Relaxed surfaces of VNb2C2 (C2/c)

Miller indices refer to the conventional cell with roughly a = 5.3 Å, b = 9.2 Å, c = 5.3 Å, beta = 110.2°. A slab's termination, or an adsorbate's site, needn't be the most stable one. Unless it was free, the lattice is the bulk crystal's, which may come from another functional.

A (10-1) slab (20 C, 20 Nb and 10 V atoms), relaxed in r2SCAN:
50
Lattice="6.14 0 0 0 9.3605 0 0 0 23.4779" pbc="T T F"
C 5.353 5.402 7.286
C 2.283 8.639 7.286
C 2.328 5.418 7.38
C 5.398 8.622 7.38
Nb 0.769 6.995 7.547
Nb 3.839 7.046 7.547
Nb 3.847 0.667 7.56
Nb 0.777 4.013 7.56
V 0.764 0.489 7.658
V 3.834 4.191 7.658
C 0.745 0.724 9.569
C 3.815 3.956 9.569
V 2.294 5.326 9.619
Nb 5.387 5.457 9.603
Nb 2.317 8.584 9.603
V 5.364 8.714 9.619
C 3.863 0.736 9.668
Nb 2.303 2.328 9.689
Nb 5.373 2.352 9.689
C 0.793 3.945 9.668
V 3.84 0.555 11.739
Nb 0.77 0.658 11.739
Nb 3.84 4.022 11.739
V 0.77 4.125 11.739
C 2.275 5.455 11.67
Nb 0.77 7.028 11.739
Nb 3.84 7.013 11.739
C 5.345 8.586 11.67
C 5.406 5.455 11.808
C 2.336 8.586 11.808
C 3.818 0.736 13.81
Nb 5.378 2.328 13.788
Nb 2.308 2.352 13.788
C 0.748 3.945 13.81
C 0.796 0.724 13.909
C 3.866 3.956 13.909
V 5.387 5.326 13.859
Nb 2.294 5.457 13.875
Nb 5.364 8.584 13.875
V 2.317 8.714 13.859
V 0.777 0.489 15.819
V 3.847 4.191 15.819
Nb 3.834 0.667 15.917
Nb 0.764 4.013 15.917
Nb 0.772 6.995 15.931
Nb 3.842 7.046 15.931
C 5.353 5.418 16.098
C 2.283 8.622 16.098
C 2.328 5.402 16.192
C 5.398 8.639 16.192

A (131) slab (20 C, 20 Nb and 10 V atoms), relaxed in r2SCAN:
50
Lattice="6.9046 0 0 2.6489 8.1418 0 0 0 23.8288" pbc="T T F"
C 5.313 1.738 7.408
C 1.18 3.098 7.445
C 2.443 7 7.416
C 6.588 5.658 7.468
Nb 7.347 7.723 7.544
Nb 0.386 1.014 7.583
Nb 3.288 2.501 7.678
V 8.476 5.13 7.747
Nb 4.512 6.228 7.659
V 6.151 3.646 7.793
V 2.509 7.072 9.561
C 0.434 0.915 9.698
Nb 5.263 1.593 9.739
C 3.151 2.284 9.744
Nb 1.083 3.033 9.671
C 1.767 5.142 9.728
C 4.48 6.502 9.714
Nb 3.782 4.405 9.781
Nb 6.603 5.803 9.79
V 2.354 0.364 9.857
V 3.273 2.316 11.735
Nb 4.502 6.41 11.844
C 2.476 0.397 11.857
Nb 0.363 0.992 11.898
C 5.204 1.764 11.892
C 3.79 4.314 11.937
Nb 1.726 5.085 11.931
C 6.518 5.68 11.972
Nb 7.141 7.809 11.985
V 5.721 3.762 12.094
Nb 2.391 0.274 14.039
Nb 5.212 1.673 14.047
V 6.64 5.713 13.972
C 0.322 0.936 14.1
C 5.842 3.794 14.084
Nb 3.731 4.485 14.09
C 8.56 5.163 14.13
C 7.162 7.717 14.115
Nb 1.007 3.045 14.157
V 9.134 7.147 14.267
V 2.843 2.432 16.036
V 0.518 0.948 16.082
Nb 5.706 3.576 16.151
Nb 1.704 5.064 16.246
Nb 7.13 7.991 16.17
Nb 4.296 6.497 16.285
C 2.406 0.42 16.361
C 7.814 2.979 16.384
C 3.681 4.339 16.421
C 9.2 7.22 16.413

A (11-1) slab (12 C, 12 Nb and 6 V atoms), relaxed in r2SCAN:
30
Lattice="5.3711 0 0 1.757 5.8832 0 0 0 25.0904" pbc="T T F"
Nb 1.735 1.901 7.514
V 2.527 4.845 7.665
C 5.345 0.789 7.792
C 6.267 3.763 7.915
Nb 4.51 2.666 8.625
Nb 5.363 5.606 8.633
C 3.478 4.547 9.298
C 2.648 1.64 9.377
Nb 0.873 0.55 9.938
V 1.876 3.444 9.908
V 3.289 1.422 11.312
Nb 4.277 4.34 11.279
C 2.54 3.225 11.824
C 1.732 0.316 11.952
Nb 0.747 2.181 12.546
Nb 1.638 5.127 12.544
C 4.268 1.109 13.139
C 5.217 4.083 13.266
V 2.711 0.002 13.778
Nb 3.479 2.968 13.811
Nb 5.127 0.875 15.153
V 5.881 3.864 15.182
C 5.109 5.668 15.713
C 4.279 2.76 15.793
Nb 2.394 1.702 16.457
Nb 3.247 4.642 16.465
C 1.489 3.545 17.175
C 0.655 0.635 17.299
V 5.23 2.463 17.425
Nb 6.021 5.407 17.576
